Relaxed surfaces of PtSnSi (F-43m)

Miller indices refer to the conventional cell with roughly a = 6.1 Å. A slab's termination, or an adsorbate's site, needn't be the most stable one. Unless it was free, the lattice is the bulk crystal's, which may come from another functional.

A (111) slab (2 Pt, 2 Si and 2 Sn atoms), relaxed in RPBE with the first 3 atoms held:
6
Lattice="4.4276 0 0 -2.2138 3.8344 0 0 0 19.7026" pbc="T T F"
Sn 0 0 5.771
Pt 0 2.556 6.794
Si 2.214 1.278 7.698
Sn 0 2.556 9.484
Pt 2.214 1.278 10.31
Si 0 0 11.086

A (111) slab (2 Pt, 2 Si and 2 Sn atoms), relaxed in RPBE with the first 3 atoms held:
6
Lattice="4.4276 0 0 -2.2138 3.8344 0 0 0 19.7026" pbc="T T F"
Si 0 0 6.067
Pt 2.214 1.278 6.794
Sn 0 2.556 7.698
Si 2.214 1.278 9.748
Pt 0 2.556 10.348
Sn 0 0 11.545

A (111) slab with C added as an adsorbate (1 C, 6 Pt, 6 Si and 6 Sn atoms), relaxed in RPBE with the first 9 atoms held:
19
Lattice="0 7.6688 0 -6.6414 3.8344 0 0 0 19.7026" pbc="T T F"
Sn 0 0 5.771
Sn -2.214 3.834 5.771
Sn -4.428 7.669 5.771
Pt -4.428 2.556 6.794
Pt 0 2.556 6.794
Pt -2.214 6.391 6.794
Si -2.214 1.278 7.698
Si -4.428 5.113 7.698
Si 0 5.113 7.698
Sn 0 2.556 9.28
Sn -4.428 2.556 9.658
Sn -2.214 6.391 9.658
Pt -2.058 1.368 10.31
Pt 0 4.933 10.31
Pt -4.583 5.202 10.31
Si 0 1.008 11.787
Si -1.34 3.33 11.787
Si -5.301 7.165 11.787
C 0 2.556 12.825

A (111) slab (6 Pt, 6 Si and 6 Sn atoms), relaxed in RPBE with the first 9 atoms held:
18
Lattice="0 7.6688 0 -6.6414 3.8344 0 0 0 19.7026" pbc="T T F"
Sn 0 0 5.771
Sn -2.214 3.834 5.771
Sn -4.428 7.669 5.771
Pt -4.428 2.556 6.794
Pt 0 2.556 6.794
Pt -2.214 6.391 6.794
Si -2.214 1.278 7.698
Si -4.428 5.113 7.698
Si 0 5.113 7.698
Sn 0 2.556 9.283
Sn -4.428 2.556 9.612
Sn -2.214 6.391 9.612
Pt -2.076 1.358 10.224
Pt 0 4.954 10.224
Pt -4.565 5.192 10.224
Si 0 1.074 11.73
Si -1.283 3.297 11.73
Si -5.358 7.132 11.73

A (111) slab with O added as an adsorbate (1 O, 6 Pt, 6 Si and 6 Sn atoms), relaxed in RPBE with the first 9 atoms held:
19
Lattice="0 7.6688 0 -6.6414 3.8344 0 0 0 19.7026" pbc="T T F"
Sn 0 0 5.771
Sn -2.214 3.834 5.771
Sn -4.428 7.669 5.771
Pt -4.428 2.556 6.794
Pt 0 2.556 6.794
Pt -2.214 6.391 6.794
Si -2.214 1.278 7.698
Si -4.428 5.113 7.698
Si 0 5.113 7.698
Sn -6.477 6.296 9.307
Sn -2.206 6.543 9.602
Sn -4.556 10.142 9.602
Pt -2.078 1.511 10.257
Pt -0.134 4.879 10.257
Pt -4.362 5.075 10.436
Si -2.273 3.868 10.94
Si -0.008 1.012 11.739
Si -5.308 7.17 11.739
O -6.334 6.213 12.727

A (111) slab with O added as an adsorbate (1 O, 6 Pt, 6 Si and 6 Sn atoms), relaxed in RPBE with the first 9 atoms held:
19
Lattice="0 7.6688 0 -6.6414 3.8344 0 0 0 19.7026" pbc="T T F"
Sn 0 0 5.771
Sn -2.214 3.834 5.771
Sn -4.428 7.669 5.771
Pt -4.428 2.556 6.794
Pt 0 2.556 6.794
Pt -2.214 6.391 6.794
Si -2.214 1.278 7.698
Si -4.428 5.113 7.698
Si 0 5.113 7.698
Sn 0 2.556 9.27
Sn -4.428 2.556 9.646
Sn -2.214 6.391 9.646
Pt -2.041 1.378 10.311
Pt 0 4.913 10.311
Pt -4.6 5.212 10.311
Si 0 0.897 11.696
Si -1.437 3.386 11.696
Si -5.204 7.22 11.696
O 0 2.556 12.525

A (111) slab (6 Pt, 6 Si and 6 Sn atoms), relaxed in RPBE with the first 9 atoms held:
18
Lattice="0 7.6688 0 -6.6414 3.8344 0 0 0 19.7026" pbc="T T F"
Sn 0 0 5.771
Sn -2.214 3.834 5.771
Sn -4.428 7.669 5.771
Pt -4.428 2.556 6.794
Pt 0 2.556 6.794
Pt -2.214 6.391 6.794
Si -2.214 1.278 7.698
Si -4.428 5.113 7.698
Si 0 5.113 7.698
Sn -6.464 6.288 9.311
Sn -2.199 6.572 9.617
Sn -4.577 10.122 9.617
Pt -2.09 1.514 10.218
Pt -0.143 4.887 10.218
Pt -4.31 5.045 10.315
Si -2.262 3.862 10.856
Si -0.018 1.162 11.718
Si -5.443 7.104 11.718
